Relaxed surfaces of La2SnTe (R-3m)

Miller indices refer to the conventional cell with roughly a = 4.6 Å, c = 22.6 Å. A slab's termination, or an adsorbate's site, needn't be the most stable one. Unless it was free, the lattice is the bulk crystal's, which may come from another functional.

A (10-14) slab (10 La, 5 Sn and 5 Te atoms), relaxed in r2SCAN+rVV10:
20
Lattice="4.6251 0 0 0 9.2581 0 0 0 28.8259" pbc="T T F"
Te 2.313 2.307 7.824
Sn 2.313 6.885 7.83
La 0 4.685 7.952
La 0 9.165 7.989
La 2.313 7.017 11.082
Sn 0 9.254 11.143
La 2.313 2.231 11.183
Te 0 4.618 11.155
La 0 0.069 14.354
Sn 2.313 2.311 14.413
Te 2.313 6.94 14.413
La 0 4.552 14.472
La 2.313 2.39 17.643
Te 0 0.003 17.67
Sn 0 4.625 17.682
La 2.313 6.862 17.744
La 0 4.714 20.837
La 0 9.194 20.874
Te 2.313 2.315 21.002
Sn 2.313 6.994 20.996

A (10-17) slab (24 La, 12 Sn and 12 Te atoms), relaxed in r2SCAN+rVV10:
48
Lattice="9.2501 0 0 -2.3125 12.0224 0 0 0 30.7572" pbc="T T F"
Te 0 6.858 7.851
La 2.183 4.718 8.602
La 7.07 4.713 8.601
Sn 4.62 2.627 9.043
Sn 0.005 2.522 9.117
La 2.334 0.498 9.78
La 6.918 0.516 9.807
Te 2.334 10.273 10.336
Te 6.913 10.279 10.3
La -0.003 7.969 10.872
La 4.628 8.046 11.142
Sn 2.331 5.821 11.571
Sn 6.918 5.813 11.564
La 4.625 3.641 12.13
La 0 3.632 12.178
Te 2.315 1.346 12.878
Te 6.936 1.353 12.901
La 6.949 11.065 13.537
La 2.303 11.083 13.591
Sn -0.001 8.892 14.077
Sn 4.628 8.912 14.145
La 2.302 6.736 14.656
La 6.949 6.735 14.652
Te 0.002 4.454 15.38
Te 4.623 4.454 15.377
La 2.323 2.173 16.101
La 6.926 2.173 16.105
Sn 6.935 12.019 16.613
Sn 4.626 0.017 16.68
La 0.01 9.848 17.166
La 4.613 9.866 17.22
Te 2.31 7.563 17.879
Te 6.939 7.556 17.856
La 0 5.268 18.627
La 4.625 5.276 18.579
Sn 2.294 3.088 19.186
Sn 6.957 3.095 19.193
La -0.003 0.863 19.616
La 4.629 0.94 19.885
Te -0.022 10.658 20.421
Te 4.65 10.652 20.457
La 6.958 8.393 20.95
La 2.291 8.41 20.978
Sn 4.62 6.386 21.64
Sn 0.005 6.282 21.714
La 2.442 4.19 22.155
La 6.806 4.196 22.156
Te 4.626 2.051 22.906
